Relaxed structures from a DFT study of Si2Cl6 adsorbed on bare Ir(111)

They can include metastable forms and reference structures, such as a clean host or a free molecule. Learned potentials proposed many of the starting structures, and made any amorphous part.

A slab (Cl6Ir64Si2), relaxed in r2SCAN+rVV10 with the first 32 atoms held:
72
Lattice="10.8437 0 0 -5.4218 9.3909 0 0 0 28" pbc="T T F"
Ir 0 1.565 5
Ir 2.711 1.565 5
Ir 5.422 1.565 5
Ir 8.133 1.565 5
Ir -1.355 3.913 5
Ir 1.355 3.913 5
Ir 4.066 3.913 5
Ir 6.777 3.913 5
Ir -2.711 6.261 5
Ir 0 6.261 5
Ir 2.711 6.261 5
Ir 5.422 6.261 5
Ir -4.066 8.608 5
Ir -1.355 8.608 5
Ir 1.355 8.608 5
Ir 4.066 8.608 5
Ir 1.355 0.783 7.213
Ir 4.066 0.783 7.213
Ir 6.777 0.783 7.213
Ir 9.488 0.783 7.213
Ir 0 3.13 7.213
Ir 2.711 3.13 7.213
Ir 5.422 3.13 7.213
Ir 8.133 3.13 7.213
Ir -1.355 5.478 7.213
Ir 1.355 5.478 7.213
Ir 4.066 5.478 7.213
Ir 6.777 5.478 7.213
Ir -2.711 7.826 7.213
Ir 0 7.826 7.213
Ir 2.711 7.826 7.213
Ir 5.422 7.826 7.213
Ir 6.783 2.344 9.381
Ir -1.347 2.353 9.386
Ir 1.359 2.355 9.392
Ir 4.072 2.366 9.416
Ir -2.701 4.693 9.379
Ir 0.004 4.701 9.392
Ir 2.713 4.695 9.388
Ir 5.424 4.694 9.387
Ir -1.347 7.04 9.41
Ir 1.37 7.022 9.428
Ir 4.063 7.037 9.392
Ir 6.771 7.028 9.42
Ir -5.42 9.388 9.383
Ir -2.697 9.381 9.402
Ir -0.004 9.376 9.405
Ir 2.709 9.382 9.382
Ir 6.812 3.883 11.548
Ir 0.003 1.561 11.562
Ir 2.697 1.576 11.555
Ir 5.441 1.568 11.554
Ir 8.135 1.563 11.56
Ir -1.354 3.896 11.555
Ir 1.333 3.893 11.562
Ir 4.076 3.861 11.587
Ir -2.733 6.247 11.559
Ir 2.685 6.281 11.583
Ir 5.465 6.279 11.584
Ir -4.086 8.62 11.554
Ir -1.368 8.638 11.618
Ir 1.379 8.627 11.558
Ir 4.068 8.646 11.556
Ir -0.013 6.252 11.699
Cl 4.153 5.453 13.46
Si -0.514 6.539 13.898
Cl -1.357 8.549 14.125
Cl -1.975 5.344 14.782
Cl 2.509 8.054 15.179
Si 1.064 6.675 15.622
Cl 1.903 4.837 15.916
Cl 0.151 7.258 17.349

A slab (Cl6Ir64Si2), relaxed in r2SCAN+rVV10 with the first 32 atoms held:
72
Lattice="10.8437 0 0 -5.4218 9.3909 0 0 0 28" pbc="T T F"
Ir 0 1.565 5
Ir 2.711 1.565 5
Ir 5.422 1.565 5
Ir 8.133 1.565 5
Ir -1.355 3.913 5
Ir 1.355 3.913 5
Ir 4.066 3.913 5
Ir 6.777 3.913 5
Ir -2.711 6.261 5
Ir 0 6.261 5
Ir 2.711 6.261 5
Ir 5.422 6.261 5
Ir -4.066 8.608 5
Ir -1.355 8.608 5
Ir 1.355 8.608 5
Ir 4.066 8.608 5
Ir 1.355 0.783 7.213
Ir 4.066 0.783 7.213
Ir 6.777 0.783 7.213
Ir 9.488 0.783 7.213
Ir 0 3.13 7.213
Ir 2.711 3.13 7.213
Ir 5.422 3.13 7.213
Ir 8.133 3.13 7.213
Ir -1.355 5.478 7.213
Ir 1.355 5.478 7.213
Ir 4.066 5.478 7.213
Ir 6.777 5.478 7.213
Ir -2.711 7.826 7.213
Ir 0 7.826 7.213
Ir 2.711 7.826 7.213
Ir 5.422 7.826 7.213
Ir -1.35 2.345 9.389
Ir 1.361 2.344 9.393
Ir 4.072 2.344 9.397
Ir 6.782 2.344 9.393
Ir -2.705 4.694 9.395
Ir 0.005 4.694 9.396
Ir 2.716 4.691 9.393
Ir 5.428 4.692 9.392
Ir -4.061 7.039 9.391
Ir -1.35 7.038 9.391
Ir 1.362 7.039 9.391
Ir 4.072 7.041 9.391
Ir -5.416 9.389 9.391
Ir -2.706 9.388 9.39
Ir 0.007 9.388 9.39
Ir 2.717 9.389 9.391
Ir 0.002 1.562 11.563
Ir 2.715 1.561 11.569
Ir 5.428 1.561 11.57
Ir 8.141 1.562 11.563
Ir -1.35 3.907 11.565
Ir 1.361 3.91 11.566
Ir 4.071 3.913 11.566
Ir 6.782 3.91 11.565
Ir -2.707 6.258 11.569
Ir 0.006 6.258 11.568
Ir 2.72 6.257 11.563
Ir 5.424 6.257 11.563
Ir -4.064 8.606 11.559
Ir -1.35 8.605 11.556
Ir 1.364 8.606 11.559
Ir 4.072 8.605 11.565
Cl 2.385 1.105 14.856
Cl 5.71 1.145 14.864
Cl -2.995 6.68 14.861
Cl 0.332 6.722 14.861
Si 4.053 0.4 15.792
Si -1.341 7.425 15.792
Cl 4.041 1.054 17.717
Cl -1.334 6.775 17.719

A slab (Cl6Ir64Si2), relaxed in r2SCAN+rVV10 with the first 32 atoms held:
72
Lattice="10.8437 0 0 -5.4218 9.3909 0 0 0 28" pbc="T T F"
Ir 0 1.565 5
Ir 2.711 1.565 5
Ir 5.422 1.565 5
Ir 8.133 1.565 5
Ir -1.355 3.913 5
Ir 1.355 3.913 5
Ir 4.066 3.913 5
Ir 6.777 3.913 5
Ir -2.711 6.261 5
Ir 0 6.261 5
Ir 2.711 6.261 5
Ir 5.422 6.261 5
Ir -4.066 8.608 5
Ir -1.355 8.608 5
Ir 1.355 8.608 5
Ir 4.066 8.608 5
Ir 1.355 0.783 7.213
Ir 4.066 0.783 7.213
Ir 6.777 0.783 7.213
Ir 9.488 0.783 7.213
Ir 0 3.13 7.213
Ir 2.711 3.13 7.213
Ir 5.422 3.13 7.213
Ir 8.133 3.13 7.213
Ir -1.355 5.478 7.213
Ir 1.355 5.478 7.213
Ir 4.066 5.478 7.213
Ir 6.777 5.478 7.213
Ir -2.711 7.826 7.213
Ir 0 7.826 7.213
Ir 2.711 7.826 7.213
Ir 5.422 7.826 7.213
Ir 2.716 0.005 9.392
Ir 5.423 0.004 9.384
Ir 1.369 2.343 9.401
Ir 4.087 2.337 9.431
Ir 9.48 2.333 9.414
Ir 6.77 2.355 9.409
Ir 0.019 4.684 9.4
Ir 2.716 4.68 9.415
Ir 5.418 4.694 9.409
Ir 8.123 4.691 9.397
Ir -4.054 7.042 9.38
Ir 4.074 7.034 9.381
Ir -1.35 7.05 9.386
Ir 1.377 7.054 9.419
Ir -5.41 9.386 9.374
Ir 2.718 9.386 9.385
Ir -0.016 1.552 11.548
Ir -1.349 3.924 11.546
Ir -2.687 6.275 11.547
Ir 4.103 8.599 11.545
Ir 5.399 1.559 11.57
Ir 8.185 1.571 11.577
Ir 1.34 3.925 11.619
Ir 4.049 3.905 11.644
Ir 6.827 3.922 11.623
Ir -0.008 6.267 11.555
Ir 2.7 6.278 11.563
Ir 5.445 6.324 11.632
Ir -4.062 8.595 11.553
Ir -1.374 8.586 11.557
Ir 1.362 8.563 11.581
Ir 2.707 1.549 11.678
Cl 6.827 0.725 13.48
Si 4.919 5.038 13.461
Si 2.31 1.762 13.907
Cl 1.284 3.663 14.152
Cl 6.702 4.066 14.188
Cl 0.992 0.435 14.799
Cl 4.037 5.714 15.175
Cl 3.852 1.899 15.259

A slab (Cl6Ir64Si2), relaxed in r2SCAN+rVV10 with the first 32 atoms held:
72
Lattice="10.8437 0 0 -5.4218 9.3909 0 0 0 28" pbc="T T F"
Ir 0 1.565 5
Ir 2.711 1.565 5
Ir 5.422 1.565 5
Ir 8.133 1.565 5
Ir -1.355 3.913 5
Ir 1.355 3.913 5
Ir 4.066 3.913 5
Ir 6.777 3.913 5
Ir -2.711 6.261 5
Ir 0 6.261 5
Ir 2.711 6.261 5
Ir 5.422 6.261 5
Ir -4.066 8.608 5
Ir -1.355 8.608 5
Ir 1.355 8.608 5
Ir 4.066 8.608 5
Ir 1.355 0.783 7.213
Ir 4.066 0.783 7.213
Ir 6.777 0.783 7.213
Ir 9.488 0.783 7.213
Ir 0 3.13 7.213
Ir 2.711 3.13 7.213
Ir 5.422 3.13 7.213
Ir 8.133 3.13 7.213
Ir -1.355 5.478 7.213
Ir 1.355 5.478 7.213
Ir 4.066 5.478 7.213
Ir 6.777 5.478 7.213
Ir -2.711 7.826 7.213
Ir 0 7.826 7.213
Ir 2.711 7.826 7.213
Ir 5.422 7.826 7.213
Ir -1.35 2.344 9.389
Ir 1.362 2.344 9.395
Ir 4.072 2.346 9.392
Ir 6.784 2.344 9.391
Ir -2.705 4.692 9.391
Ir 0.005 4.692 9.392
Ir 2.716 4.692 9.393
Ir 5.428 4.692 9.389
Ir -4.062 7.039 9.393
Ir -1.35 7.039 9.389
Ir 1.36 7.04 9.394
Ir 4.072 7.041 9.393
Ir -5.415 9.387 9.395
Ir -2.707 9.389 9.396
Ir 0.006 9.388 9.389
Ir 2.716 9.388 9.392
Ir 0.001 1.565 11.564
Ir 2.717 1.563 11.572
Ir 5.431 1.564 11.56
Ir 8.138 1.564 11.564
Ir -1.351 3.909 11.563
Ir 1.36 3.913 11.565
Ir 4.072 3.914 11.563
Ir 6.782 3.91 11.565
Ir -2.705 6.253 11.56
Ir 0.005 6.258 11.565
Ir 2.717 6.257 11.566
Ir 5.424 6.255 11.563
Ir -4.061 8.604 11.572
Ir -1.349 8.604 11.557
Ir 1.36 8.605 11.565
Ir 4.069 8.604 11.565
Cl 2.93 1.801 14.783
Cl -4.162 8.313 14.775
Cl -0.913 6.399 14.969
Cl 0.792 9.258 14.962
Si 2.681 0.019 15.75
Si -0.706 8.215 15.864
Cl 2.02 0.394 17.637
Cl -0.227 7.934 17.819

A slab (Cl6Ir64Si2), relaxed in r2SCAN+rVV10 with the first 32 atoms held:
72
Lattice="10.8437 0 0 -5.4218 9.3909 0 0 0 28" pbc="T T F"
Ir 0 1.565 5
Ir 2.711 1.565 5
Ir 5.422 1.565 5
Ir 8.133 1.565 5
Ir -1.355 3.913 5
Ir 1.355 3.913 5
Ir 4.066 3.913 5
Ir 6.777 3.913 5
Ir -2.711 6.261 5
Ir 0 6.261 5
Ir 2.711 6.261 5
Ir 5.422 6.261 5
Ir -4.066 8.608 5
Ir -1.355 8.608 5
Ir 1.355 8.608 5
Ir 4.066 8.608 5
Ir 1.355 0.783 7.213
Ir 4.066 0.783 7.213
Ir 6.777 0.783 7.213
Ir 9.488 0.783 7.213
Ir 0 3.13 7.213
Ir 2.711 3.13 7.213
Ir 5.422 3.13 7.213
Ir 8.133 3.13 7.213
Ir -1.355 5.478 7.213
Ir 1.355 5.478 7.213
Ir 4.066 5.478 7.213
Ir 6.777 5.478 7.213
Ir -2.711 7.826 7.213
Ir 0 7.826 7.213
Ir 2.711 7.826 7.213
Ir 5.422 7.826 7.213
Ir -1.35 2.344 9.391
Ir 1.362 2.344 9.39
Ir 4.071 2.344 9.39
Ir 6.782 2.345 9.391
Ir -2.705 4.693 9.392
Ir 0.005 4.694 9.396
Ir 2.716 4.691 9.389
Ir 5.427 4.692 9.39
Ir -4.062 7.041 9.391
Ir -1.349 7.039 9.395
Ir 1.361 7.04 9.397
Ir 4.072 7.041 9.394
Ir -5.417 9.387 9.395
Ir -2.706 9.388 9.389
Ir 0.004 9.388 9.39
Ir 2.718 9.388 9.393
Ir 0.006 1.566 11.564
Ir 2.716 1.562 11.564
Ir 5.426 1.564 11.561
Ir 8.137 1.567 11.562
Ir -1.353 3.908 11.564
Ir 1.361 3.905 11.561
Ir 4.075 3.908 11.561
Ir 6.782 3.91 11.565
Ir -2.71 6.257 11.564
Ir 0.006 6.257 11.575
Ir 2.717 6.255 11.563
Ir 5.43 6.254 11.562
Ir -4.057 8.604 11.563
Ir -1.352 8.609 11.562
Ir 1.357 8.608 11.563
Ir 4.071 8.606 11.574
Cl -0.185 6.296 14.763
Cl 4.242 8.544 14.761
Cl 6.594 0.427 14.997
Cl 2.891 5.028 14.978
Si 1.571 6.333 15.809
Si 2.491 8.503 15.814
Cl 1.182 5.766 17.723
Cl 2.895 9.053 17.729

A slab (Cl6Ir64Si2), relaxed in rev-vdW-DF2 with the first 32 atoms held:
72
Lattice="10.9141 0 0 -5.4571 9.4519 0 0 0 28.182" pbc="T T F"
Ir 0 1.575 5.033
Ir 2.729 1.575 5.033
Ir 5.457 1.575 5.033
Ir 8.186 1.575 5.033
Ir -1.364 3.938 5.033
Ir 1.364 3.938 5.033
Ir 4.092 3.938 5.033
Ir 6.821 3.938 5.033
Ir -2.729 6.302 5.033
Ir 0 6.302 5.033
Ir 2.729 6.302 5.033
Ir 5.457 6.302 5.033
Ir -4.092 8.664 5.033
Ir -1.364 8.664 5.033
Ir 1.364 8.664 5.033
Ir 4.092 8.664 5.033
Ir 1.364 0.788 7.26
Ir 4.092 0.788 7.26
Ir 6.821 0.788 7.26
Ir 9.55 0.788 7.26
Ir 0 3.15 7.26
Ir 2.729 3.15 7.26
Ir 5.457 3.15 7.26
Ir 8.186 3.15 7.26
Ir -1.364 5.514 7.26
Ir 1.364 5.514 7.26
Ir 4.092 5.514 7.26
Ir 6.821 5.514 7.26
Ir -2.729 7.877 7.26
Ir 0 7.877 7.26
Ir 2.729 7.877 7.26
Ir 5.457 7.877 7.26
Ir -1.36 2.361 9.451
Ir 1.369 2.36 9.455
Ir 4.097 2.361 9.454
Ir 6.826 2.36 9.452
Ir -2.724 4.723 9.452
Ir 0.003 4.724 9.453
Ir 2.732 4.723 9.454
Ir 5.462 4.723 9.45
Ir -4.089 7.086 9.454
Ir -1.36 7.086 9.451
Ir 1.368 7.087 9.454
Ir 4.097 7.087 9.453
Ir -5.452 9.449 9.455
Ir 0.004 9.45 9.451
Ir -2.726 9.45 9.457
Ir 2.732 9.45 9.453
Ir -0.001 1.575 11.639
Ir 2.732 1.575 11.647
Ir 5.463 1.575 11.637
Ir 8.189 1.574 11.64
Ir -1.362 3.936 11.64
Ir 1.367 3.94 11.64
Ir 4.096 3.94 11.639
Ir 6.824 3.936 11.64
Ir -2.725 6.296 11.637
Ir 0.003 6.3 11.64
Ir 2.732 6.299 11.642
Ir 5.457 6.297 11.638
Ir -4.09 8.661 11.647
Ir -1.359 8.661 11.635
Ir 1.367 8.662 11.64
Ir 4.093 8.661 11.639
Cl 2.749 1.871 14.919
Cl -4.33 8.396 14.892
Cl 6.054 0.036 15.166
Cl -1.018 6.554 15.172
Si 2.506 0.085 15.906
Si -0.882 8.392 16.067
Cl 1.779 0.468 17.78
Cl -0.414 8.14 18.044

A slab (Cl6Ir64Si2), relaxed in vdW-DF2 with the first 32 atoms held:
72
Lattice="11.2731 0 0 -5.6365 9.7628 0 0 0 29.1088" pbc="T T F"
Ir 0 1.627 5.198
Ir 2.818 1.627 5.198
Ir 5.637 1.627 5.198
Ir 8.455 1.627 5.198
Ir -1.409 4.068 5.198
Ir 1.409 4.068 5.198
Ir 4.227 4.068 5.198
Ir 7.045 4.068 5.198
Ir -2.818 6.509 5.198
Ir 0 6.509 5.198
Ir 2.818 6.509 5.198
Ir 5.637 6.509 5.198
Ir -4.227 8.949 5.198
Ir -1.409 8.949 5.198
Ir 1.409 8.949 5.198
Ir 4.227 8.949 5.198
Ir 1.409 0.814 7.499
Ir 4.227 0.814 7.499
Ir 7.045 0.814 7.499
Ir 9.864 0.814 7.499
Ir 0 3.254 7.499
Ir 2.818 3.254 7.499
Ir 5.637 3.254 7.499
Ir 8.455 3.254 7.499
Ir -1.409 5.695 7.499
Ir 1.409 5.695 7.499
Ir 4.227 5.695 7.499
Ir 7.045 5.695 7.499
Ir -2.818 8.136 7.499
Ir 0 8.136 7.499
Ir 2.818 8.136 7.499
Ir 5.637 8.136 7.499
Ir 0.002 -0.001 9.76
Ir 2.819 0 9.757
Ir 5.639 -0.001 9.759
Ir 8.457 0 9.76
Ir -1.407 2.439 9.759
Ir 1.41 2.439 9.76
Ir 4.229 2.441 9.759
Ir 7.047 2.44 9.76
Ir -2.817 4.88 9.759
Ir 0.001 4.88 9.76
Ir 2.819 4.88 9.76
Ir 5.638 4.88 9.76
Ir -4.227 7.321 9.759
Ir -1.407 7.32 9.758
Ir 1.41 7.321 9.762
Ir 4.229 7.322 9.76
Ir 0.002 1.626 12.024
Ir 2.82 1.625 12.021
Ir 5.639 1.627 12.021
Ir 8.457 1.627 12.022
Ir -1.409 4.065 12.022
Ir 1.413 4.065 12.023
Ir 4.229 4.067 12.023
Ir 7.048 4.066 12.024
Ir -2.817 6.506 12.02
Ir 0.001 6.506 12.023
Ir 2.823 6.505 12.022
Ir 5.638 6.507 12.023
Ir -4.225 8.948 12.021
Ir -1.407 8.948 12.016
Ir 1.411 8.949 12.024
Ir 4.231 8.947 12.023
Cl -0.089 6.17 15.63
Cl 1.646 9.07 15.656
Cl 3.995 1.259 15.754
Cl -3.376 8.121 15.765
Si 0.184 7.966 16.632
Si -1.871 9.194 16.704
Cl 0.828 7.563 18.558
Cl -2.41 9.525 18.675

A slab (Cl6Ir64Si2), relaxed in rev-vdW-DF2 with the first 32 atoms held:
72
Lattice="10.9141 0 0 -5.4571 9.4519 0 0 0 28.182" pbc="T T F"
Ir 0 1.575 5.033
Ir 2.729 1.575 5.033
Ir 5.457 1.575 5.033
Ir 8.186 1.575 5.033
Ir -1.364 3.938 5.033
Ir 1.364 3.938 5.033
Ir 4.092 3.938 5.033
Ir 6.821 3.938 5.033
Ir -2.729 6.302 5.033
Ir 0 6.302 5.033
Ir 2.729 6.302 5.033
Ir 5.457 6.302 5.033
Ir -4.092 8.664 5.033
Ir -1.364 8.664 5.033
Ir 1.364 8.664 5.033
Ir 4.092 8.664 5.033
Ir 1.364 0.788 7.26
Ir 4.092 0.788 7.26
Ir 6.821 0.788 7.26
Ir 9.55 0.788 7.26
Ir 0 3.15 7.26
Ir 2.729 3.15 7.26
Ir 5.457 3.15 7.26
Ir 8.186 3.15 7.26
Ir -1.364 5.514 7.26
Ir 1.364 5.514 7.26
Ir 4.092 5.514 7.26
Ir 6.821 5.514 7.26
Ir -2.729 7.877 7.26
Ir 0 7.877 7.26
Ir 2.729 7.877 7.26
Ir 5.457 7.877 7.26
Ir 5.458 0.004 9.447
Ir -4.083 7.087 9.442
Ir -1.36 7.095 9.446
Ir 4.1 7.08 9.444
Ir -5.446 9.448 9.436
Ir 2.733 9.448 9.448
Ir 2.733 0.007 9.454
Ir 9.539 2.349 9.473
Ir 1.376 2.359 9.462
Ir 4.11 2.353 9.493
Ir 6.814 2.37 9.471
Ir 0.018 4.715 9.46
Ir 2.731 4.711 9.475
Ir 5.452 4.724 9.469
Ir 8.175 4.722 9.458
Ir 1.382 7.101 9.478
Ir -0.017 1.561 11.625
Ir 5.43 1.57 11.644
Ir -1.36 3.95 11.622
Ir -2.707 6.315 11.624
Ir -0.011 6.307 11.63
Ir 2.717 6.319 11.64
Ir -1.385 8.642 11.632
Ir -4.091 8.651 11.63
Ir 4.126 8.655 11.621
Ir 2.722 1.559 11.747
Ir 8.238 1.582 11.652
Ir 4.071 3.929 11.717
Ir 6.87 3.947 11.694
Ir 1.345 3.953 11.693
Ir 5.478 6.364 11.704
Ir 1.368 8.618 11.655
Cl 6.863 0.731 13.567
Si 4.929 5.083 13.551
Si 2.306 1.777 13.993
Cl 1.285 3.705 14.233
Cl 6.73 4.1 14.277
Cl 0.963 0.463 14.898
Cl 4.054 5.77 15.282
Cl 3.853 1.913 15.363

A slab (Cl6Ir64Si2), relaxed in vdW-DF2 with the first 32 atoms held:
72
Lattice="11.2731 0 0 -5.6365 9.7628 0 0 0 29.1088" pbc="T T F"
Ir 0 1.627 5.198
Ir 2.818 1.627 5.198
Ir 5.637 1.627 5.198
Ir 8.455 1.627 5.198
Ir -1.409 4.068 5.198
Ir 1.409 4.068 5.198
Ir 4.227 4.068 5.198
Ir 7.045 4.068 5.198
Ir -2.818 6.509 5.198
Ir 0 6.509 5.198
Ir 2.818 6.509 5.198
Ir 5.637 6.509 5.198
Ir -4.227 8.949 5.198
Ir -1.409 8.949 5.198
Ir 1.409 8.949 5.198
Ir 4.227 8.949 5.198
Ir 1.409 0.814 7.499
Ir 4.227 0.814 7.499
Ir 7.045 0.814 7.499
Ir 9.864 0.814 7.499
Ir 0 3.254 7.499
Ir 2.818 3.254 7.499
Ir 5.637 3.254 7.499
Ir 8.455 3.254 7.499
Ir -1.409 5.695 7.499
Ir 1.409 5.695 7.499
Ir 4.227 5.695 7.499
Ir 7.045 5.695 7.499
Ir -2.818 8.136 7.499
Ir 0 8.136 7.499
Ir 2.818 8.136 7.499
Ir 5.637 8.136 7.499
Ir 2.813 0.012 9.779
Ir 5.631 0.007 9.756
Ir 1.422 2.436 9.756
Ir 4.232 2.431 9.765
Ir 7.034 2.443 9.769
Ir 9.843 2.421 9.79
Ir 0.011 4.875 9.752
Ir 2.827 4.873 9.756
Ir 5.621 4.88 9.774
Ir 8.439 4.88 9.752
Ir -4.226 7.329 9.771
Ir -1.419 7.334 9.753
Ir 1.419 7.348 9.796
Ir 4.237 7.307 9.756
Ir -5.621 9.758 9.762
Ir 2.822 9.758 9.755
Ir -0.013 1.647 11.998
Ir 8.498 1.629 12.049
Ir 5.574 1.653 11.987
Ir -1.406 4.084 12.009
Ir 1.39 4.077 12.011
Ir 7.093 4.062 12.022
Ir -2.8 6.498 12.008
Ir -0.018 6.502 12.014
Ir 2.779 6.515 12.009
Ir -1.406 8.927 12.006
Ir 4.266 8.92 11.989
Ir 5.649 6.526 12.139
Ir -4.235 8.921 12.057
Ir 1.412 8.917 12.051
Ir 2.8 1.639 12.213
Ir 4.185 4.05 12.155
Si 4.974 5.271 14.047
Cl 7.546 0.543 14.149
Si 2.542 1.375 14.528
Cl -4.137 9.222 14.848
Cl 6.485 4.4 15.249
Cl 3.632 6.081 15.446
Cl 1.319 2.757 15.533
Cl 4.248 1.184 15.721
